Relaxed crystal structures

Fe5Ge2 (R-3m), relaxed in r2SCAN:
{"group": "R-3m", "cell": {"a": 4.075, "c": 35.381}, "sites": [["Fe", "3a", 0, 0, 0], ["Fe", "3b", 0, 0, 0.5], ["Fe", "6c", 0, 0, 0.0716], ["Fe", "6c", 0, 0, 0.1434], ["Fe", "6c", 0, 0, 0.2889], ["Fe", "6c", 0, 0, 0.431], ["Ge", "6c", 0, 0, 0.2152], ["Ge", "6c", 0, 0, 0.3633]]}

Fe2Zn3 (I4/mmm), relaxed in r2SCAN:
{"group": "I4/mmm", "cell": {"a": 3.001, "c": 14.503}, "sites": [["Zn", "2a", 0, 0, 0], ["Zn", "4e", 0, 0, 0.391], ["Fe", "4e", 0, 0, 0.2085]]}
